Relaxed structures: Au3Cr on amorphous HfO2

The learned potential PET-MAD made the oxide and the electrode by melting and quenching. DFT then relaxed the atoms toward forces of 0.1 eV/Å.

A periodic stack of oxide and electrode (Au58Cr19Hf42O84), relaxed in r2SCAN:
203
Lattice="10.5 0 0 0 10.5 0 0 0 27.5283" pbc="T T T"
Hf 3.951 5.538 0.121
O 8.938 2.903 0.196
Hf 5.472 10.441 0.364
O 1.269 2.012 0.877
O 7.011 9.007 0.858
Hf 6.951 6.883 1.01
O 0.202 7.578 1.125
O 0.686 4.541 1.522
O 5.555 5.536 1.532
O 9.049 0.561 1.552
O 3.427 4.094 1.607
O 3.146 6.687 1.642
O 1.908 9.743 1.672
O 4.639 9.296 1.812
Hf 10.392 9.474 1.935
O 6.05 0.966 2.087
O 8.582 6.282 2.235
Hf 1.948 3.08 2.505
Hf 0.039 6.097 2.542
Hf 3.1 8.489 2.758
O 6.56 7.492 2.931
Hf 6.796 9.489 2.965
Hf 4.271 5.271 3.091
O 8.887 8.749 3.156
Hf 9.089 1.734 3.267
O 2.957 1.555 3.424
O 1.188 7.512 3.544
O 0.086 0.191 3.588
Hf 4.955 1.582 3.647
O 0.249 2.94 3.601
O 5.327 3.623 3.693
O 2.51 4.529 4.035
O 7.837 0.466 4.107
O 8.006 3.243 4.134
O 4.176 7.077 4.064
O 5.245 10.166 4.245
O 9.712 5.498 4.348
Hf 8.115 6.978 4.266
O 2.48 9.444 4.582
Hf 1.464 0.792 5.014
O 7.249 8.738 5.07
O 6.586 5.926 5.206
O 9.868 1.607 5.439
Hf 9.686 3.704 5.4
Hf 9.132 9.877 5.371
Hf 6.409 3.788 5.489
O 9.718 7.872 5.48
Hf 1.274 8.028 5.517
O 5.738 1.818 5.569
O 2.302 2.357 5.911
Hf 4.718 6.816 5.974
Hf 2.531 4.304 6.088
O 4.55 4.672 6.083
O 2.62 6.595 6.141
Hf 6.068 10.194 6.129
O 0.604 9.886 6.199
O 8.111 3.931 6.649
O 4.964 8.638 6.6
O 0.57 4.467 6.66
O 7.931 10.373 6.865
Cr 8.735 4.102 8.517
Cr 10.365 4.42 8.526
Au 2.958 0.516 8.789
Au 5.555 1.405 8.797
Au 7.648 6.497 8.834
Au 10.326 7.287 8.765
Au 8.364 1.491 8.939
Au 3.125 3.216 8.936
Au 8.259 9.176 8.857
Au 0.589 1.838 8.982
Au 5.804 4.13 9.018
Au 2.243 5.761 8.984
Au 4.879 6.614 9.048
Au 2.398 8.44 9.188
Au 5.233 9.302 9.386
Au 10 10.492 10.839
Au 9.478 3.189 11.007
Au 6.731 2.603 11.12
Au 10.482 5.799 11.149
Cr 6.725 7.707 11.126
Cr 8.781 8.021 11.121
Au 7.172 10.345 11.299
Au 1.747 3.255 11.431
Au 2.125 0.288 11.623
Au 7.743 5.364 11.64
Au 2.682 5.845 11.793
Au 1.101 8.257 11.836
Cr 4.371 3.592 11.886
Au 4.02 8.427 11.88
Au 4.724 0.563 12.525
Au 5.266 6.034 12.679
Cr 7.264 8.242 13.09
Cr 9.27 9.254 13.058
Au 10.254 1.473 13.2
Cr 5.07 3.096 13.307
Cr 9.413 7.164 13.258
Au 7.93 3.118 13.486
Au 10.476 4.453 13.551
Au 2.537 2.045 13.764
Au 7.201 0.343 14.023
Au 3.148 6.819 14.351
Au 7.36 5.852 14.493
Au 5.087 8.821 14.542
Au 0.826 8.534 14.621
Cr 4.574 0.946 15.279
Au 2.089 4.345 15.352
Au 4.931 4.8 15.503
Au 8.525 8.186 15.616
Au 9.648 0.146 15.654
Au 9.655 2.916 15.794
Au 6.738 2.569 15.862
Au 9.714 5.683 15.999
Cr 4.003 2.335 16.052
Au 1.492 1.517 16.349
Au 2.893 9.594 16.262
Cr 6.171 7.031 16.628
Au 1.743 6.864 16.661
Cr 4.539 7.343 16.746
Au 6.432 10.185 16.699
Cr 8.275 1.409 17.76
Cr 0.906 4.591 17.859
Cr 5.408 3.469 18.018
Au 8.1 4.06 18.112
Au 8.728 9.395 18.206
Au 8.379 6.743 18.326
Cr 5.624 1.823 18.397
Au 3.355 5.284 18.547
Au 2.85 2.608 18.669
Au 0.102 2.329 18.838
Au 0.405 7.684 18.922
Au 5.943 8.54 18.858
Au 0.892 10.284 18.868
Au 3.703 0.076 18.979
Au 3.168 7.973 18.992
Cr 10.387 5.11 19.097
Au 5.982 5.752 19.082
Cr 8.099 1.741 19.448
O 6.219 1.618 20.313
O 8.534 0.217 20.762
O 0.309 5.048 21.047
Hf 4.429 2.448 21.139
O 6.188 8.805 21.12
Hf 1.337 3.294 21.411
O 3.21 4.135 21.411
O 7.866 6.377 21.427
O 5.19 6.371 21.484
Hf 6.726 0.092 21.621
Hf 10.298 10.352 21.645
O 2.701 1.736 21.869
O 0.027 1.833 22.001
O 1.717 9.754 22.139
O 5.564 3.702 22.331
Hf 9.45 5.823 22.319
O 10.056 8.277 22.396
O 4.92 0.728 22.522
Hf 6.539 7.412 22.501
Hf 4.196 5.336 22.767
O 8.895 3.941 22.952
O 7.434 1.392 23.061
Hf 3.12 0.267 23.225
O 2.447 6.22 23.194
Hf 1.5 7.99 23.189
Hf 7.066 3.278 23.518
O 1.175 3.511 23.461
O 7.186 9.363 23.465
O 9.848 0.14 23.636
O 8.185 6.89 23.936
O 3.306 8.841 23.86
Hf 10.075 2.259 24.045
O 0.127 6.199 24.003
O 5.182 6.861 24.051
O 3.642 4.185 24.439
Hf 9.143 8.754 24.385
Hf 1.667 5.002 24.827
O 0.73 8.653 24.847
Hf 6.81 0.464 24.886
O 5.727 2.292 24.924
O 2.77 1.127 25.006
O 7.28 4.554 25.045
O 8.292 2.144 25.222
O 10.148 3.975 25.361
Hf 4.28 8.004 25.523
Hf 8.989 5.783 25.557
Hf 3.935 2.712 25.807
O 5.388 9.754 25.83
O 8.344 10.028 25.753
O 0.306 1.601 26.055
O 2.797 6.548 26.051
O 9.346 7.67 26.146
O 2.315 3.835 26.535
O 0.453 5.743 26.617
Hf 7.138 3.455 26.714
O 2.654 9.049 26.656
Hf 0.897 7.772 26.764
O 6.901 1.238 27.044
O 5.154 3.889 26.989
O 5.276 7.027 27.029
Hf 1.95 0.408 27.093
Hf 9.078 0.882 27.069
Hf 0.36 3.575 27.286
O 7.874 5.404 27.268
O 3.854 1.175 27.392
O 0.095 9.868 27.373

A periodic stack of oxide and electrode (Au58Cr19Hf42O84), relaxed in r2SCAN:
203
Lattice="10.5 0 0 0 10.5 0 0 0 27.2158" pbc="T T T"
O 6.598 9.123 0.239
O 0.714 1.132 0.289
O 9.235 8.367 0.278
Hf 7.499 0.427 0.355
Hf 5.348 3.374 0.353
O 4.518 1.452 0.451
O 7.08 2.327 0.797
O 1.091 5.929 1.005
Hf 2.56 7.604 0.958
O 3.828 9.229 0.968
O 8.965 0.323 1.695
O 9.578 3.318 1.733
O 6.828 7.096 1.805
O 2.438 0.919 2.01
O 4.174 3.535 1.951
O 6.435 4.486 1.968
O 4.144 6.82 2.007
Hf 5.465 8.672 2.002
Hf 9.979 8.745 2.134
O 6.238 0.084 2.267
Hf 0.376 1.588 2.261
O 1.51 8.344 2.434
Hf 0.014 4.986 2.501
O 9.47 6.775 2.467
Hf 4.32 1.289 2.553
Hf 7.79 3.247 2.722
O 1.318 3.397 2.842
Hf 4.736 5.208 3.007
O 8.372 8.834 3.338
O 0.265 10.28 3.255
O 4.007 10.015 3.63
Hf 7.734 6.858 3.678
O 6.433 2.128 3.794
O 8.686 4.779 3.8
Hf 7.758 0.183 3.893
O 9.071 1.77 3.945
O 5.99 8.214 3.944
O 3.809 2.356 4.236
O 3.221 5.213 4.305
Hf 1.961 9.706 4.273
O 0.72 5.375 4.401
O 6.132 5.622 4.418
O 1.443 1.421 4.551
Hf 2.001 3.424 4.747
O 0.743 7.993 4.774
O 3.172 8.152 5.221
O 6.347 0.066 5.338
O 8.736 7.042 5.437
Hf 2.055 6.503 5.494
Hf 5.006 8.976 5.523
Hf 5.24 1.805 5.551
O 0.052 3.298 5.637
O 8.93 10.144 5.569
Hf 10.28 1.233 5.713
Hf 9.583 5.074 5.883
O 0.914 10.041 6.117
O 3.906 0.338 6.161
O 4.973 3.758 6.157
Hf 9.986 8.524 6.232
O 7.776 4.638 6.462
Hf 6.033 5.45 6.492
O 5.637 7.408 6.541
O 2.338 4.548 6.631
O 0.412 6.508 6.815
Cr 3.652 3.191 7.432
Cr 3.282 1.366 7.58
Au 8.518 1.979 8.053
Au 0.938 2.224 8.236
Au 5.781 1.831 8.441
Cr 2.018 4.926 8.528
Au 3.646 7.011 8.586
Au 7.263 10.002 8.599
Cr 0.93 6.201 8.725
Au 9.548 4.37 8.917
Au 9.186 8.056 8.94
Au 4.512 9.664 8.902
Au 1.756 8.952 9.057
Au 10.043 0.081 9.246
Au 5.045 4.665 9.163
Au 7.346 6.07 9.313
Au 3.151 2.67 10.038
Au 7.27 3.263 10.341
Au 6.606 8.347 10.706
Au 1.16 4.338 11.018
Au 1.679 0.599 11.052
Au 9.606 6.348 11.126
Au 5.231 0.883 11.171
Au 9.801 2.225 11.212
Au 1.833 7 11.29
Au 4.559 6.343 11.356
Au 7.985 0.17 11.64
Au 3.737 9.038 11.562
Au 10.38 9.136 11.675
Au 4.894 3.555 11.989
Au 7.109 5.555 12.367
Au 7.601 2.615 13.048
Au 1.318 2.577 13.22
Au 9.674 4.46 13.17
Au 8.463 7.979 13.188
Cr 5.997 9.502 13.157
Cr 5.767 7.865 13.274
Au 2.758 0.186 13.633
Au 1.821 5.354 13.7
Cr 2.703 7.933 13.828
Au 5.242 1.514 13.932
Cr 1.037 8.053 13.861
Au 4.619 5.437 13.998
Au 10.422 0.23 14.101
Au 7.582 0.395 14.988
Cr 3.189 2.773 15.081
Au 7.453 4.6 15.097
Au 9.415 2.57 15.341
Au 9.936 6.23 15.343
Au 4.63 9.055 15.509
Au 6.917 7.299 15.614
Cr 1.516 1.644 15.841
Au 9.344 8.843 15.851
Cr 3.551 1.088 16.004
Cr 5.565 2.858 16.25
Au 1.32 4.342 16.188
Au 3.111 6.674 16.188
Au 1.701 9.383 16.155
Cr 5.045 4.468 16.346
Cr 7.276 9.544 17.42
Au 7.975 1.586 17.854
Au 5.299 0.824 18.029
Au 0.199 2.434 18.007
Au 3.327 3.056 17.963
Cr 10.32 10.375 17.98
Au 7.131 4.219 18.083
Au 9.777 5.035 18.154
Au 2.607 0.365 18.433
Au 7.387 6.896 18.389
Au 4.997 8.589 18.381
Au 4.68 5.852 18.541
Au 10.081 7.667 18.54
Cr 1.97 5.324 18.633
Au 2.293 8.017 18.687
Cr 8.037 9.46 18.951
Cr 0.456 9.915 19.514
Cr 2.521 4.658 20.052
O 9.086 2.668 20.348
O 7.089 10.157 20.519
Hf 8.436 4.848 20.689
O 5.259 2.25 20.779
Hf 3.399 1.621 20.947
O 1.787 2.889 20.862
Hf 7.41 1.668 21.015
O 4.427 5.01 21.183
O 0.453 0.327 21.294
O 4.756 7.848 21.327
O 7.653 6.445 21.48
O 7.142 3.692 21.627
O 1.955 5.81 21.558
Hf 0.034 2.444 21.782
O 10.096 4.534 21.809
Hf 5.533 9.6 21.754
O 3.753 10.418 21.779
O 9.906 7.615 22.122
Hf 3.667 6.589 22.311
Hf 5.267 3.676 22.426
O 8.808 1.529 22.602
O 6.356 0.944 22.694
Hf 0.315 9.34 22.659
O 3.615 2.521 22.878
Hf 0.465 6.071 22.889
O 1.893 7.962 22.977
Hf 7.954 7.384 23.216
O 6.324 8.79 23.424
O 9.034 9.296 23.641
O 0.842 2.473 23.695
O 4.046 4.896 23.658
O 9.094 5.761 23.881
O 6.527 5.935 24.092
Hf 7.553 1.457 24.239
O 6.494 3.199 24.23
O 4.128 7.453 24.223
O 1.525 5.136 24.346
Hf 2.636 3.348 24.49
O 0.862 9.951 24.525
Hf 7.897 4.61 25.024
Hf 2.371 8.334 24.996
O 8.903 2.861 25.097
O 0.363 7.374 25.067
Hf 4.832 5.77 25.346
O 7.869 8.003 25.383
Hf 5.682 9.018 25.383
O 6.502 0.386 25.603
O 2.384 1.661 25.62
Hf 0.203 1.885 25.643
Hf 9.717 9.03 25.599
O 3.789 9.717 25.558
O 9.043 0.47 25.983
O 4.019 3.989 26.081
O 0.804 3.671 26.245
Hf 0.641 5.626 26.241
O 2.694 6.675 26.276
O 6.478 4.947 26.532
O 5.537 7.284 26.47
O 9.042 5.618 26.572
O 1.572 9.038 26.893
Hf 2.724 0.372 27.161
Hf 7.549 7 27.158

A periodic stack of oxide and electrode (Au58Cr19Hf42O84), relaxed in r2SCAN:
203
Lattice="10.5 0 0 0 10.5 0 0 0 26.9167" pbc="T T T"
Hf 3.773 7.076 0.006
O 6.621 0.912 0.079
Hf 1.6 4.602 0.322
Hf 7.023 9.517 0.708
O 10.192 5.803 0.901
Hf 0.064 1.215 0.975
O 8.559 2.467 0.955
O 0.335 3.325 1.115
Hf 0.672 7.825 1.051
O 7.574 5.39 1.194
O 5.187 2.913 1.337
O 2.245 6.34 1.302
O 4.072 0.563 1.387
O 3.072 8.765 1.359
O 4.932 6.335 1.525
O 8.194 7.908 1.511
O 0.08 9.703 1.661
O 2.89 3.923 1.895
Hf 9.188 4.23 1.945
Hf 6.795 1.839 1.96
O 5.841 8.707 2.131
O 7.809 0.027 2.276
O 1.686 1.477 2.257
Hf 6.72 6.805 2.441
Hf 3.622 2.166 2.701
Hf 3.59 5.517 2.916
Hf 4.148 9.565 2.927
O 0.317 7.596 3.036
O 9.873 1.228 3.244
O 7.609 3.259 3.211
O 5.529 1.109 3.448
Hf 9.31 9.598 3.395
O 10.095 3.995 3.686
O 7.772 5.813 3.825
O 3.305 7.852 3.829
O 3.095 0.408 3.975
O 4.593 3.744 4.062
O 5.268 6.168 4.056
Hf 1.172 1.084 4.227
O 2.069 5.585 4.192
O 2.306 2.837 4.52
O 8.475 8.224 4.561
Hf 1.409 7.637 4.674
O 5.335 9.258 4.748
O 0.607 9.64 4.659
Hf 8.763 2.418 4.798
O 8.131 0.432 4.959
Hf 6.494 4.501 4.973
Hf 0.823 4.33 5.239
Hf 6.098 0.61 5.377
O 6.792 2.533 5.537
Hf 4.758 7.563 5.522
O 0.1 2.322 5.638
O 0.131 6.296 5.641
Hf 8.612 6.561 5.578
O 8.451 4.411 5.737
Hf 3.769 3.168 5.937
O 6.572 6.576 6.154
O 4.46 1.407 6.262
O 2.882 7.38 6.309
O 5.165 4.475 6.617
O 2.238 4.235 6.785
Au 8.373 9.579 7.428
Au 5.447 9.274 7.905
Cr 6.175 6.732 8.063
Cr 2.985 6.881 8.132
Cr 5.173 5.295 8.333
Au 8.918 7.002 8.344
Au 0.453 8.767 8.292
Cr 2.495 5.242 8.393
Au 6.928 1.058 8.682
Au 7.719 4.6 8.903
Au 1.069 0.782 9.047
Au 3.862 1.485 9.006
Au 10.454 4.944 9.134
Au 9.348 2.388 9.242
Au 2.982 9.394 9.378
Cr 9.184 10.303 9.755
Au 1.857 3.125 10.018
Au 7.235 8.389 10.069
Au 5.746 3.112 10.165
Au 4.654 7.376 10.204
Au 1.489 7.111 10.384
Au 5.345 10.377 10.799
Au 3.478 5.043 11.045
Au 6.396 5.587 11.33
Au 9.085 6.533 11.328
Au 0.784 9.627 11.517
Au 7.819 1.262 11.613
Cr 8.586 3.833 11.679
Cr 0.704 4.802 11.841
Au 0.119 1.868 11.852
Au 3.509 2.47 12.236
Au 8.678 9.225 12.219
Cr 6.041 8.292 12.559
Au 3.316 10.198 12.628
Au 3.378 7.452 12.676
Au 6.142 3.293 13.01
Au 0.645 7.232 13.144
Cr 8.689 4.549 13.213
Cr 0.887 4.01 13.312
Au 5.846 0.583 13.503
Au 3.31 4.779 13.937
Au 8.308 7.193 14.037
Au 9.545 0.514 14.114
Au 5.804 5.843 14.118
Au 1.723 1.504 14.189
Cr 5.789 8.488 14.21
Au 1.759 9.259 14.742
Cr 4.315 2.349 15.03
Au 10.45 5.653 15.334
Au 7.166 2.228 15.431
Au 9.844 2.962 15.398
Au 3.641 7.252 15.421
Au 7.35 10.045 15.716
Au 4.237 10.178 15.71
Au 7.682 4.863 15.799
Au 9.824 8.822 15.851
Cr 4.916 3.619 15.958
Au 2.154 3.342 16.23
Cr 7.396 7.488 16.536
Au 0.69 0.839 16.824
Cr 5.835 7.172 16.93
Au 1.408 7.365 17.038
Au 3.54 5.552 17.722
Au 8.82 1.803 17.994
Au 6.066 4.731 18.247
Au 9.412 7.148 18.192
Au 6.18 9.58 18.195
Au 6.065 1.917 18.258
Au 8.799 4.513 18.297
Au 0.921 4.809 18.258
Au 3.666 8.252 18.308
Cr 8.914 9.769 18.287
Au 3.68 0.42 18.44
Cr 3.471 3.069 18.69
Cr 1.889 2.34 18.772
Au 1.173 9.571 19.012
Cr 9.075 9.381 19.912
O 1.82 5.843 20.5
O 4.021 3.523 20.589
O 7.09 5.972 20.554
O 1.51 2.121 20.656
O 7.816 2.408 20.943
O 4.47 7.458 20.887
O 7.174 9.042 20.94
Hf 5.208 9.253 20.888
Hf 8.335 4.363 21.027
O 9.605 7.61 21.046
Hf 5.676 2.299 21.063
Hf 1.074 7.523 21.097
O 4.455 0.601 21.326
Hf 5.016 5.595 21.274
O 9.559 0.118 21.387
Hf 1.902 4.054 21.376
O 10.292 4.311 21.646
Hf 1.056 0.487 21.779
Hf 7.808 7.359 21.895
O 6.285 4.064 22.012
O 1.932 9.039 22.135
O 3.405 5.172 22.427
Hf 8.472 1.391 22.628
O 6.2 1.492 22.847
O 8.463 5.545 22.772
O 5.993 6.468 22.945
O 5.302 9.219 23.035
O 2.534 1.222 23.134
O 10.495 1.577 23.128
O 0.835 6.752 23.079
Hf 4.418 0.515 23.507
O 1.501 3.792 23.457
Hf 10.31 5.048 23.746
O 7.932 8.226 23.682
O 8.371 3.084 23.782
Hf 6.893 4.599 24.126
Hf 1.907 8.274 24.217
O 8.082 0.432 24.343
O 0.421 9.616 24.254
O 4.851 3.978 24.366
Hf 3.067 4.957 24.422
Hf 5.936 7.856 24.537
O 3.243 9.7 24.57
O 3.704 6.965 24.681
Hf 1.329 1.824 24.755
Hf 9.141 9.313 25.056
O 8.934 5.191 25.223
O 1.222 5.468 25.374
O 4.376 1.252 25.464
O 6.538 6.14 25.478
Hf 8.18 1.902 25.814
O 10.175 2.263 25.765
O 2.509 3.167 25.795
O 6.733 3.345 25.822
O 7.445 8.391 25.997
Hf 4.749 3.087 26.256
O 9.954 7.842 26.256
O 2.034 8.238 26.27
O 4.993 8.692 26.338
O 1.579 0.662 26.49
O 3.737 5.063 26.471
Hf 8.396 6.515 26.613
O 9.045 0.064 26.666
Hf 3.31 10.113 26.66

A periodic stack of oxide and electrode (Au58Cr19Hf42O84), relaxed in r2SCAN:
203
Lattice="10.5 0 0 0 10.5 0 0 0 27.1808" pbc="T T T"
O 9.561 0.359 0.038
O 8.907 8.394 0.009
O 4.811 0.232 0.223
O 0.189 4.288 0.298
Hf 3.496 6.964 0.388
Hf 3.412 1.791 0.508
Hf 7.365 7.086 0.5
O 1.376 1.453 0.636
O 8.631 2.776 0.733
O 5.432 7.622 1.132
O 7.208 10.255 1.061
O 9.222 6.226 1.166
O 1.754 6.329 1.321
O 5.527 2.682 1.358
O 6.851 5.12 1.354
O 3.21 8.758 1.415
O 4.197 5.393 1.575
O 0.66 9.415 1.694
Hf 7.238 1.669 1.841
Hf 5.176 9.56 1.81
Hf 9.123 9.373 1.92
Hf 9.032 4.385 1.962
O 2.955 3.124 2.113
O 3.54 0.644 2.363
O 7.627 8.063 2.41
Hf 2.3 4.958 2.68
O 0.266 3.87 2.968
Hf 2.168 9.792 2.998
O 8.708 0.422 3.084
Hf 5.729 5.297 3.123
O 5.937 0.833 3.24
O 8.017 2.975 3.152
O 7.88 5.443 3.548
Hf 4.205 2.225 3.584
O 4.627 9.155 3.728
O 1.127 0.73 3.942
O 9.726 8.538 3.86
O 3.726 5.66 4.05
O 5.647 3.597 4.204
O 1.26 5.956 4.322
Hf 7.91 7.329 4.295
Hf 0.658 2.59 4.439
O 5.933 6.83 4.434
O 2.23 8.465 4.506
O 2.59 3.373 4.608
Hf 4.124 7.606 5.04
Hf 7.509 2.925 5.08
O 7.414 9.18 5.074
Hf 8.961 10.476 5.06
O 4.124 1.155 5.194
O 9.408 1.977 5.205
Hf 5.616 10.354 5.202
Hf 0.503 7.63 5.263
O 7.158 1.089 5.766
O 9.188 6.723 5.752
Hf 2.303 5.007 5.856
O 0.496 3.953 6.045
O 10.411 9.457 6.213
O 8.039 4.289 6.295
O 4.881 8.893 6.329
O 3.338 6.601 6.556
O 0.907 6.402 6.883
Hf 9.644 5.14 6.98
Cr 0.127 9.773 7.948
Au 4.418 1.859 8.213
Cr 2.217 6.924 8.284
Au 0.107 1.813 8.437
Au 2.921 4.084 8.582
Au 4.453 9.222 8.603
Au 2.305 0.346 8.694
Au 8.327 0.039 8.839
Au 8.219 2.833 9.102
Au 5.774 4.007 9.082
Au 4.72 6.494 9.23
Au 8.18 5.634 9.322
Cr 1.785 8.272 9.256
Au 0.279 4.352 9.418
Au 9.598 8.022 9.471
Au 6.852 8.215 9.643
Au 5.958 0.617 10.108
Au 0.102 10.444 10.628
Au 2.31 5.876 10.711
Cr 3.513 9.702 11.019
Au 2.193 2.858 11.102
Cr 3.849 8.067 11.233
Au 6.443 5.821 11.443
Au 9.871 2.645 11.507
Au 10.069 6.145 11.488
Au 6.804 2.947 11.63
Au 8.132 0.407 11.915
Au 1.181 8.309 12.11
Au 8.176 8.037 12.187
Au 4.427 1.55 12.322
Au 4.187 4.339 12.496
Au 5.766 9.524 12.543
Au 1.814 0.563 12.66
Cr 1.45 4.585 13.027
Cr 2.091 6.12 13.402
Au 4.934 6.815 13.534
Au 9.325 4.612 13.577
Cr 9.832 9.667 13.685
Au 6.643 4.5 13.995
Au 3.196 8.934 13.988
Au 10.34 2.055 14.155
Cr 10.195 7.197 14.151
Au 7.633 1.858 14.321
Cr 7.848 9.702 14.312
Au 2.605 2.548 14.484
Au 7.573 7.019 14.801
Au 5.048 1.22 15.17
Au 1.187 10.406 15.3
Cr 0.972 7.716 15.383
Au 5.547 8.865 15.531
Au 0.858 4.773 15.636
Au 4.546 4.075 15.7
Cr 9.267 8.974 15.677
Au 3.341 6.601 15.804
Cr 8.637 3.957 16.035
Cr 6.826 2.911 16.576
Cr 6.962 5.083 16.611
Au 7.291 0.238 16.733
Au 0.136 2.114 16.871
Au 9.333 6.472 16.928
Au 3.157 9.344 16.956
Au 3.078 1.713 17.149
Au 2.659 4.485 17.812
Au 0.489 9.974 17.912
Au 1.234 7.13 18.072
Cr 8.414 2.367 18.265
Au 8.513 8.846 18.268
Au 5.269 4.357 18.548
Au 6.688 6.853 18.479
Au 5.61 1.603 18.571
Cr 7.93 4.185 18.583
Au 0.021 4.495 18.55
Au 3.949 6.901 18.564
Au 5.445 9.347 18.613
Cr 3.038 0.247 19.409
Au 1.442 2.347 19.45
Cr 2.597 9.088 19.649
O 8.854 1.5 19.965
O 7.844 4.428 20.434
O 0.785 8.964 20.598
Hf 0.015 0.319 20.669
O 3.741 0.873 21.129
O 3.179 4.397 21.157
O 1.536 6.166 21.208
O 3.387 8.388 21.341
Hf 7.974 2.651 21.391
O 5.599 6.053 21.418
O 8.456 7.625 21.426
Hf 3.681 6.365 21.458
O 6.22 9.716 21.462
Hf 0.027 7.394 21.643
Hf 1.088 4.167 21.702
O 5.993 2.601 21.802
Hf 4.039 2.767 21.844
Hf 7.494 5.834 21.885
O 9.095 10.165 21.926
O 9.729 5.477 22.152
Hf 4.425 9.835 22.23
O 9.89 2.833 22.273
O 0.851 0.609 22.561
Hf 7.543 8.987 22.686
O 2.29 2.698 22.859
O 7.724 1.502 23.143
O 7.646 4.21 23.168
O 0.591 7.867 23.407
O 3.641 6.564 23.537
O 7.114 7.052 23.52
Hf 9.606 0.901 23.605
O 4.538 3.718 23.713
O 1.135 4.714 23.669
O 4.41 1.063 23.785
O 5.546 8.997 23.816
O 2.936 9.561 23.88
Hf 9.56 4.45 23.987
Hf 2.162 1.093 24.106
Hf 6.193 2.419 24.103
O 8.581 9.75 24.374
Hf 2.197 7.718 24.507
O 9.488 2.629 24.95
Hf 2.901 4.303 24.88
Hf 5.606 7.05 24.883
O 0.455 0.44 25.118
O 6.439 0.715 25.402
O 1.689 2.743 25.417
O 9.615 5.813 25.378
Hf 4.686 10.076 25.425
O 6.7 3.339 25.726
O 2.039 5.971 25.843
O 3.94 8.133 25.842
O 4.437 5.621 25.962
O 2.829 0.374 26.07
O 6.816 5.988 26.128
O 6.484 8.541 26.13
Hf 7.87 9.994 26.207
O 1.161 8.202 26.272
O 3.946 3.231 26.437
Hf 10.413 2.468 26.754
Hf 0.203 6.326 26.908
Hf 1 10.097 26.913
Hf 5.667 4.311 27
